Relaxed structures from a DFT study of a free-standing (101) film of 6 cation layers cut from tetragonal (P42/nmc) HfO2; indexed on a 3.6 × 3.6 × 5.2 Å cell, bare, doped with 1 Si for Hf per 45 Å² cell

They can include metastable forms, forms that only their symmetry keeps from distorting, and reference structures, such as a clean host or a free molecule. Many lattices were held, and may come from another functional. Learned potentials proposed many of the starting structures, and made any amorphous part.

A film (23 Hf, 48 O and 1 Si atoms), relaxed in r2SCAN+rVV10:
72
Lattice="7.1306 0 0 3.5653 6.2695 0 0 0 30.8" pbc="T T F"
O 3.558 0.203 7.007
O 7.138 0.203 7.019
O 5.331 3.628 7.199
O 8.905 3.631 7.198
Hf 3.554 4.575 7.832
Hf 7.122 4.579 7.833
Hf 1.759 1.351 7.928
Hf 5.326 1.365 7.93
O 3.547 2.246 8.516
O 7.113 2.263 8.5
O 5.351 5.743 8.741
O 8.9 5.75 8.731
O 3.554 4.377 9.892
O 7.135 4.375 9.902
O 1.755 1.593 10.137
O 5.34 1.594 10.135
Hf 3.546 2.485 10.731
Hf 7.112 2.494 10.733
Hf 5.331 5.598 10.79
Hf 8.889 5.589 10.777
O 3.548 0.211 11.345
O 7.108 0.184 11.383
O 5.34 3.709 11.614
O 8.918 3.703 11.625
O 3.589 2.295 12.813
O 7.129 2.304 12.809
O 5.347 5.842 13.098
O 8.868 5.824 13.097
Hf 3.548 0.445 13.704
Hf 7.099 0.419 13.664
Hf 5.304 3.543 13.682
Hf 8.878 3.58 13.693
O 3.537 4.433 14.222
O 7.084 4.386 14.325
O 1.81 1.703 14.55
O 5.362 1.681 14.57
O 7.174 0.233 15.724
O 3.624 0.254 15.763
O 5.241 3.796 16.029
O 8.921 3.885 16.03
Hf 1.704 1.515 16.571
Hf 5.29 1.565 16.639
Hf 7.05 4.603 16.605
Hf 3.528 4.705 16.673
O 7.1 2.444 16.951
O 3.463 2.363 17.274
O 5.39 5.912 17.459
O 9.04 6.005 17.589
O 7.143 4.415 18.7
O 3.722 4.516 18.78
O 1.557 1.701 18.932
O 5.384 2.134 18.944
Hf 3.436 2.508 19.455
Hf 5.275 5.866 19.497
Hf 8.822 5.641 19.583
O 3.564 0.429 19.713
Hf 7.091 2.686 19.827
O 6.943 0.428 20.238
O 9.014 3.75 20.338
O 5.658 4.164 20.872
O 3.566 2.307 21.549
O 1.811 0.182 21.798
O 8.688 5.794 21.787
O 7.461 2.451 21.87
Si 5.447 4.873 22.336
Hf 6.826 0.546 22.37
Hf 2.114 3.467 22.409
O 3.859 4.778 22.852
Hf 3.681 0.785 22.983
O 6.641 5.027 23.397
O 5.489 1.201 23.666
O 2.408 2.109 23.793

A film (23 Hf, 48 O and 1 Si atoms), relaxed in r2SCAN+rVV10:
72
Lattice="7.1306 0 0 3.5653 6.2695 0 0 0 30.5" pbc="T T F"
O 3.559 0.261 7.015
O 7.129 0.26 7.019
O 5.351 3.683 7.204
O 8.92 3.689 7.199
Hf 3.567 4.633 7.835
Hf 7.136 4.635 7.836
Hf 1.794 1.409 7.93
Hf 5.36 1.419 7.936
O 3.569 2.309 8.516
O 7.141 2.315 8.509
O 5.351 5.802 8.739
O 8.909 5.803 8.738
O 3.566 4.435 9.898
O 7.131 4.434 9.904
O 1.787 1.643 10.141
O 5.358 1.653 10.134
Hf 3.57 2.546 10.733
Hf 7.141 2.547 10.733
Hf 8.919 5.642 10.787
Hf 5.356 5.652 10.79
O 3.577 0.261 11.365
O 7.132 0.25 11.376
O 5.345 3.756 11.615
O 8.919 3.76 11.623
O 3.556 2.361 12.82
O 7.14 2.361 12.811
O 5.361 5.886 13.087
O 8.915 5.869 13.109
Hf 3.574 0.491 13.684
Hf 7.136 0.487 13.678
Hf 5.356 3.603 13.676
Hf 8.927 3.609 13.71
O 3.594 4.473 14.283
O 7.124 4.453 14.301
O 5.349 1.741 14.543
O 1.776 1.721 14.561
O 3.587 0.313 15.742
O 7.085 0.317 15.742
O 5.348 3.811 16.043
O 8.941 3.877 15.993
Hf 1.799 1.554 16.616
Hf 5.381 1.594 16.613
Hf 3.598 4.715 16.622
Hf 7.131 4.695 16.601
O 3.553 2.416 17.233
O 7.188 2.464 17.177
O 8.906 5.923 17.462
O 5.309 5.983 17.46
O 3.675 4.526 18.725
O 6.955 4.561 18.688
O 5.419 1.854 18.873
O 1.783 1.727 19.032
Hf 3.619 2.614 19.543
Hf 8.927 5.812 19.456
Hf 7.175 2.694 19.613
Hf 5.369 5.754 19.62
O 3.764 0.45 20.213
O 7.002 0.269 20.302
O 8.72 4.083 20.406
O 5.365 3.792 20.691
O 7.466 2.331 21.548
O 3.126 2.524 21.468
O 5.453 6.239 21.59
Hf 7.275 0.498 22.439
Si 5.341 3.731 22.438
Hf 8.774 3.674 22.44
Hf 3.538 0.82 22.453
O 8.899 5.852 22.542
O 5.205 2.14 22.891
O 3.99 4.597 22.9
O 6.785 4.363 22.95
O 1.841 1.64 23.485

A film (23 Hf, 48 O and 1 Si atoms), relaxed in r2SCAN+rVV10:
72
Lattice="7.1306 0 0 3.5653 6.2695 0 0 0 30.4" pbc="T T F"
O 3.578 0.282 7.007
O 7.133 0.284 7.013
O 5.351 3.71 7.193
O 8.919 3.707 7.195
Hf 3.571 4.655 7.828
Hf 7.134 4.656 7.828
Hf 1.783 1.439 7.927
Hf 5.349 1.43 7.924
O 3.568 2.332 8.506
O 7.133 2.338 8.501
O 5.356 5.826 8.73
O 8.917 5.821 8.734
O 3.574 4.457 9.893
O 7.134 4.457 9.895
O 1.783 1.67 10.128
O 5.354 1.669 10.128
Hf 3.57 2.565 10.726
Hf 7.133 2.57 10.72
Hf 5.352 5.665 10.781
Hf 8.917 5.665 10.784
O 3.569 0.282 11.352
O 7.134 0.275 11.369
O 5.351 3.775 11.612
O 8.92 3.777 11.611
O 3.569 2.378 12.811
O 7.137 2.386 12.805
O 5.358 5.899 13.083
O 8.911 5.899 13.084
Hf 3.569 0.509 13.668
Hf 7.135 0.51 13.661
Hf 5.358 3.615 13.689
Hf 8.911 3.615 13.688
O 3.57 4.494 14.253
O 7.134 4.48 14.293
O 1.778 1.742 14.547
O 5.361 1.743 14.546
O 3.57 0.342 15.728
O 7.135 0.33 15.74
O 5.333 3.863 15.992
O 8.937 3.863 15.991
Hf 3.569 4.731 16.538
Hf 1.795 1.565 16.621
Hf 5.344 1.565 16.62
Hf 7.135 4.719 16.608
O 7.135 2.479 17.106
O 3.57 2.438 17.253
O 5.396 5.954 17.47
O 8.874 5.953 17.47
O 3.571 4.616 18.61
O 7.135 4.523 18.721
O 1.727 1.812 18.894
O 5.413 1.811 18.895
Hf 3.569 2.713 19.499
Hf 7.135 2.658 19.477
Hf 5.276 5.726 19.544
Hf 8.996 5.727 19.544
O 3.569 0.473 19.854
O 7.136 0.312 20.299
O 5.159 3.893 20.442
O 9.112 3.895 20.442
O 7.137 2.591 21.455
Si 3.57 0.583 21.573
O 3.568 2.208 21.637
O 5.704 6.111 21.738
O 8.568 6.115 21.737
Hf 7.135 0.764 22.564
Hf 5.449 3.647 22.559
Hf 8.825 3.643 22.559
O 3.571 4.729 22.942
O 7.138 4.374 23.287
O 1.438 1.862 23.393
O 5.703 1.865 23.392

A film (23 Hf, 48 O and 1 Si atoms), relaxed in r2SCAN+rVV10:
72
Lattice="7.1306 0 0 3.5653 6.2695 0 0 0 30.9" pbc="T T F"
O 7.731 5.987 6.997
O 5.367 3.978 7.249
O 8.802 3.394 7.415
O 0.106 0.097 7.461
Hf 3.538 4.218 7.977
Hf 5.332 0.882 8.109
O 3.626 2.063 8.127
Hf 7.099 4.47 8.097
Hf 1.611 1.442 8.219
O 6.885 2.272 8.762
O 9.013 5.397 9.125
O 5.865 5.953 9.124
O 4.051 3.986 9.929
O 1.784 2.036 10.235
O 5.093 1.395 10.351
O 7.182 4.266 10.456
Hf 6.926 2.256 10.901
Hf 5.298 5.327 10.967
O 7.141 0.121 11.107
Hf 8.711 5.63 11.123
Hf 3.505 2.438 11.214
O 3.3 0.275 11.738
O 5.355 3.434 12.015
O 2.295 3.97 12.102
O 7.601 2.029 12.894
O 5.33 0.071 13.223
O 5.078 5.706 13.335
O 3.588 2.274 13.394
Hf 3.354 0.258 13.888
Hf 8.828 3.349 13.959
O 7.114 4.414 14.041
Hf 5.129 3.675 14.056
Hf 7.045 0.481 14.15
O 3.294 4.545 14.705
O 1.795 1.471 14.985
O 5.82 2.014 15.059
O 4.009 0.051 15.87
O 5.326 4.398 16.173
O 7.128 0.307 16.34
O 8.626 3.746 16.289
Hf 5.244 1.359 16.912
Hf 3.354 4.558 16.853
Hf 1.564 1.694 17.003
O 3.539 2.45 16.995
Hf 7.024 4.789 17.142
O 6.842 2.586 17.62
O 2.236 0.059 18.042
O 8.919 5.749 17.961
O 4.071 4.313 18.86
O 1.743 2.449 19.123
O 5.02 1.779 19.224
O 7.095 4.605 19.332
Hf 6.892 2.57 19.708
O 7.081 0.512 19.859
Hf 5.192 5.66 19.925
Hf 8.675 6.011 20.011
Hf 3.428 2.794 20.097
O 3.237 0.587 20.573
O 9.445 4.399 21.018
O 5.415 3.74 21.094
O 7.501 2.58 21.767
O 5.263 0.513 22.025
O 4.906 6.152 22.025
O 3.436 2.553 22.161
Si 6.256 3.459 22.492
Hf 3.134 0.621 22.649
Hf 9.139 3.716 22.943
O 7.124 4.77 23.006
Hf 6.967 0.705 23.131
O 5.906 2.465 23.697
O 1.754 1.704 23.822
O 10.029 5.194 23.903

A film (23 Hf, 48 O and 1 Si atoms), relaxed in r2SCAN+rVV10:
72
Lattice="7.1306 0 0 3.5653 6.2695 0 0 0 30.5" pbc="T T F"
O 3.567 0.264 6.995
O 7.153 0.262 6.995
O 5.355 3.671 7.185
O 8.921 3.7 7.169
Hf 3.569 4.633 7.813
Hf 7.143 4.634 7.813
Hf 1.787 1.391 7.902
Hf 5.351 1.436 7.917
O 3.557 2.314 8.493
O 7.15 2.315 8.49
O 5.359 5.798 8.718
O 8.922 5.804 8.707
O 3.587 4.438 9.878
O 7.128 4.437 9.879
O 1.787 1.621 10.129
O 5.355 1.661 10.098
Hf 3.562 2.545 10.711
Hf 7.146 2.545 10.71
Hf 8.919 5.64 10.749
Hf 5.354 5.655 10.779
O 3.595 0.258 11.352
O 7.113 0.254 11.358
O 5.355 3.738 11.597
O 8.924 3.764 11.572
O 3.504 2.358 12.797
O 7.211 2.359 12.793
O 5.357 5.913 13.038
O 8.917 5.819 13.092
Hf 5.353 3.596 13.646
Hf 3.592 0.475 13.661
Hf 7.116 0.475 13.658
Hf 8.919 3.608 13.67
O 3.617 4.478 14.249
O 7.09 4.469 14.258
O 5.361 1.734 14.442
O 1.789 1.677 14.566
O 3.781 0.284 15.742
O 6.935 0.289 15.749
O 8.923 3.947 15.912
O 5.347 3.723 16.014
Hf 5.356 1.541 16.582
Hf 1.782 1.576 16.571
Hf 3.595 4.666 16.582
Hf 7.108 4.664 16.585
O 7.236 2.467 17.137
O 3.473 2.435 17.158
O 5.354 5.969 17.257
O 8.915 5.858 17.786
O 5.377 2.013 18.621
O 3.869 4.458 18.594
O 6.81 4.471 18.605
O 1.769 1.659 19.026
Hf 5.331 5.682 19.374
Hf 3.624 2.596 19.452
Hf 7.08 2.635 19.476
Si 8.923 5.906 19.462
O 6.79 0.345 19.987
O 3.98 0.411 19.996
O 8.875 4.347 20.128
O 5.316 3.66 20.471
O 5.419 6.107 21.359
O 3.106 2.502 21.457
O 7.402 2.512 21.561
Hf 8.924 4.056 22.183
O 8.975 6.063 22.163
Hf 7.376 0.55 22.336
Hf 3.524 0.723 22.45
Hf 5.41 3.714 22.468
O 3.706 4.694 22.933
O 7.088 4.708 23.017
O 5.038 1.976 23.25
O 1.798 1.093 23.505

A film (23 Hf, 48 O and 1 Si atoms), relaxed in r2SCAN+rVV10:
72
Lattice="7.1306 0 0 3.5653 6.2695 0 0 0 30.5" pbc="T T F"
O 3.551 0.304 7.016
O 7.133 0.305 7.009
O 5.345 3.707 7.203
O 8.905 3.743 7.181
Hf 3.555 4.674 7.831
Hf 7.13 4.671 7.828
Hf 1.777 1.426 7.917
Hf 5.342 1.478 7.935
O 3.541 2.362 8.503
O 7.143 2.351 8.515
O 5.335 5.835 8.73
O 8.913 5.839 8.724
O 3.579 4.477 9.903
O 7.105 4.479 9.892
O 1.783 1.649 10.149
O 5.337 1.702 10.106
Hf 3.55 2.582 10.725
Hf 7.136 2.582 10.725
Hf 5.343 5.691 10.797
Hf 8.909 5.672 10.763
O 3.593 0.289 11.381
O 7.094 0.305 11.364
O 5.351 3.766 11.613
O 8.897 3.796 11.579
O 3.479 2.398 12.807
O 7.203 2.396 12.823
O 5.336 5.955 13.031
O 8.918 5.836 13.112
Hf 3.582 0.503 13.667
Hf 7.107 0.507 13.67
Hf 5.352 3.612 13.659
Hf 8.907 3.639 13.69
O 3.626 4.505 14.273
O 7.066 4.527 14.258
O 5.33 1.749 14.446
O 1.79 1.693 14.579
O 3.77 0.322 15.774
O 6.922 0.327 15.762
O 8.9 3.988 15.885
O 5.36 3.712 16.029
Hf 1.796 1.547 16.58
Hf 5.332 1.564 16.61
Hf 3.592 4.687 16.555
Hf 7.1 4.696 16.606
O 3.442 2.494 17.156
O 7.251 2.464 17.169
O 5.36 5.956 17.259
O 8.908 5.831 17.796
O 3.899 4.514 18.556
O 6.786 4.482 18.623
O 5.312 2.005 18.661
O 1.806 1.577 19.034
Hf 7.095 2.626 19.364
Hf 3.56 2.713 19.46
Hf 5.311 5.691 19.469
Si 9.021 5.714 19.466
O 6.811 0.3 19.98
O 9.024 4.133 20.014
O 4.078 0.157 20.132
O 5.207 3.761 20.487
O 3.199 2.281 21.444
O 7.375 2.559 21.361
O 5.377 6.1 21.577
Hf 3.867 0.369 22.191
O 9.213 5.693 22.183
Hf 7.249 0.797 22.332
Hf 9.043 3.577 22.459
Hf 5.41 3.7 22.47
O 5.369 1.731 22.933
O 7.102 4.69 23.011
O 3.719 4.177 23.293
O 1.364 1.872 23.491

A film (23 Hf, 48 O and 1 Si atoms), relaxed in r2SCAN+rVV10:
72
Lattice="7.1306 0 0 3.5653 6.2695 0 0 0 30.2" pbc="T T F"
O 3.57 0.462 6.998
O 7.134 0.374 7.165
O 5.275 3.733 7.196
O 8.994 3.729 7.199
Hf 3.57 4.69 7.843
Hf 1.806 1.499 7.944
Hf 5.33 1.495 7.944
Hf 7.133 4.704 7.908
O 7.132 2.557 8.419
O 3.57 2.371 8.697
O 5.495 5.839 8.731
O 8.774 5.838 8.731
O 3.569 4.621 9.863
O 1.64 1.636 10.121
O 5.498 1.634 10.124
O 7.135 4.491 10.067
Hf 7.134 2.611 10.71
Hf 3.569 2.554 10.785
Hf 5.354 5.71 10.804
Hf 8.915 5.71 10.804
O 3.568 0.472 11.028
O 7.135 0.157 11.646
O 5.132 3.768 11.654
O 9.137 3.768 11.655
O 7.135 2.507 12.713
O 3.569 2.084 13.095
O 5.742 5.979 13.105
O 8.526 5.979 13.105
Si 3.569 0.484 13.655
Hf 7.134 0.542 13.712
Hf 5.388 3.579 13.713
Hf 8.879 3.579 13.713
O 3.568 4.638 14.061
O 7.133 4.247 14.496
O 1.454 1.755 14.562
O 5.684 1.756 14.561
O 3.57 0.421 15.344
O 7.132 0.273 15.887
O 5.225 3.773 15.963
O 9.041 3.775 15.962
Hf 7.133 4.691 16.531
Hf 1.763 1.548 16.561
Hf 5.372 1.547 16.56
Hf 3.568 4.68 16.573
O 7.133 2.539 17.109
O 3.567 2.282 17.256
O 5.566 5.917 17.374
O 8.698 5.916 17.376
O 3.569 4.577 18.58
O 7.13 4.511 18.721
O 1.717 1.701 18.868
O 5.417 1.703 18.866
Hf 3.567 2.603 19.448
Hf 7.132 2.629 19.464
Hf 5.374 5.728 19.496
Hf 8.891 5.728 19.497
O 3.568 0.427 20.066
O 7.131 0.293 20.159
O 5.268 3.809 20.317
O 8.996 3.81 20.314
O 3.564 2.453 21.532
O 7.134 2.477 21.491
O 5.398 5.918 21.702
O 8.867 5.916 21.706
Hf 7.133 0.536 22.289
Hf 3.567 0.592 22.317
Hf 5.357 3.62 22.387
Hf 8.906 3.619 22.386
O 3.568 4.61 23.01
O 7.131 4.535 23.064
O 1.762 1.702 23.202
O 5.371 1.703 23.2

A film (23 Hf, 48 O and 1 Si atoms), relaxed in r2SCAN+rVV10:
72
Lattice="7.1306 0 0 3.5653 6.2695 0 0 0 30.2" pbc="T T F"
O 3.575 0.333 6.998
O 7.094 0.332 6.999
O 8.9 3.769 7.135
O 5.333 3.695 7.189
Hf 3.544 4.684 7.812
Hf 7.125 4.685 7.813
Hf 1.769 1.444 7.881
Hf 5.333 1.497 7.911
O 3.503 2.387 8.496
O 7.164 2.388 8.493
O 8.898 5.827 8.709
O 5.336 5.852 8.667
O 3.633 4.495 9.883
O 7.036 4.495 9.884
O 5.334 1.742 10.04
O 1.768 1.608 10.132
Hf 3.527 2.577 10.702
Hf 7.14 2.577 10.702
Hf 8.899 5.675 10.736
Hf 5.334 5.702 10.75
O 3.618 0.333 11.331
O 7.049 0.332 11.332
O 8.9 3.793 11.479
O 5.333 3.728 11.618
O 3.335 2.387 12.824
O 7.333 2.388 12.823
O 5.334 6.021 12.943
O 8.898 5.765 13.09
Hf 3.573 0.488 13.638
Hf 7.094 0.488 13.638
Hf 5.333 3.624 13.625
Hf 8.899 3.613 13.67
O 3.676 4.53 14.237
O 6.991 4.529 14.237
O 5.334 1.762 14.312
O 1.767 1.615 14.856
O 3.882 0.28 15.637
O 6.784 0.28 15.636
O 8.899 4.058 15.705
O 5.333 3.667 16.137
Hf 5.334 1.494 16.487
Si 1.766 1.551 16.545
Hf 3.515 4.727 16.486
Hf 7.153 4.726 16.485
O 3.159 2.324 17.094
O 7.504 2.325 17.094
O 5.331 6.221 17.106
O 8.9 5.802 17.486
O 3.768 4.534 18.544
O 6.9 4.538 18.542
O 5.331 1.882 18.555
O 1.765 1.566 19.172
Hf 3.545 2.595 19.39
Hf 7.116 2.597 19.397
Hf 5.332 5.752 19.418
Hf 8.89 5.69 19.489
O 3.689 0.398 20.075
O 6.967 0.394 20.072
O 8.892 3.812 20.137
O 5.343 3.696 20.336
O 3.42 2.472 21.459
O 7.255 2.455 21.47
O 5.328 5.944 21.51
O 8.895 5.756 21.778
Hf 7.114 0.523 22.246
Hf 3.524 0.553 22.257
Hf 8.895 3.587 22.298
Hf 5.334 3.616 22.356
O 5.33 1.664 23.04
O 3.624 4.578 22.998
O 7.042 4.568 22.999
O 1.794 1.597 23.202

A film (23 Hf, 48 O and 1 Si atoms), relaxed in r2SCAN+rVV10:
72
Lattice="7.1306 0 0 3.5653 6.2695 0 0 0 30.3" pbc="T T F"
O 7.119 0.419 7.009
O 3.562 0.388 7.102
O 5.389 3.791 7.201
O 8.868 3.787 7.201
Hf 7.128 4.731 7.831
Hf 5.352 1.524 7.95
Hf 3.564 4.756 7.877
Hf 1.784 1.532 7.952
O 3.564 2.522 8.451
O 7.13 2.406 8.618
O 5.26 5.893 8.738
O 8.991 5.889 8.741
O 7.125 4.603 9.877
O 3.565 4.543 9.999
O 1.858 1.709 10.126
O 5.272 1.708 10.125
Hf 7.129 2.64 10.746
Hf 3.565 2.65 10.739
Hf 5.353 5.73 10.797
Hf 8.905 5.731 10.798
O 7.129 0.465 11.276
O 3.564 0.299 11.519
O 5.46 3.805 11.605
O 8.797 3.807 11.604
O 3.563 2.53 12.765
O 7.13 2.429 12.96
O 5.216 5.894 13.067
O 9.043 5.893 13.069
Hf 7.13 0.565 13.637
Hf 3.564 0.512 13.681
Hf 5.361 3.663 13.709
Hf 8.899 3.662 13.708
O 7.129 4.685 13.906
O 3.565 4.394 14.529
O 2.016 1.748 14.584
O 5.113 1.749 14.583
O 7.13 0.498 15.627
O 3.565 0.055 15.985
O 5.752 3.939 15.998
O 8.507 3.939 15.998
Hf 1.742 1.503 16.63
Hf 5.388 1.503 16.63
Hf 3.565 4.744 16.592
Si 7.13 4.728 16.557
O 3.564 2.622 16.99
O 7.13 2.214 17.438
O 4.99 5.937 17.441
O 9.271 5.937 17.441
O 7.13 4.737 18.249
O 1.987 1.577 18.842
O 5.143 1.577 18.841
O 3.565 4.539 18.85
Hf 3.565 2.64 19.424
Hf 7.13 2.571 19.455
Hf 5.338 5.716 19.466
Hf 8.923 5.716 19.466
O 7.13 0.556 20.053
O 5.574 3.728 20.178
O 8.686 3.728 20.179
O 3.565 0.111 20.339
O 3.565 2.559 21.411
O 7.13 2.489 21.676
O 5.089 5.634 21.663
O 9.172 5.634 21.662
Hf 7.13 0.601 22.289
Hf 5.28 3.612 22.324
Hf 8.979 3.612 22.324
Hf 3.565 0.408 22.376
O 7.131 4.674 23.008
O 1.892 1.477 23.076
O 5.239 1.477 23.076
O 3.565 4.217 23.291
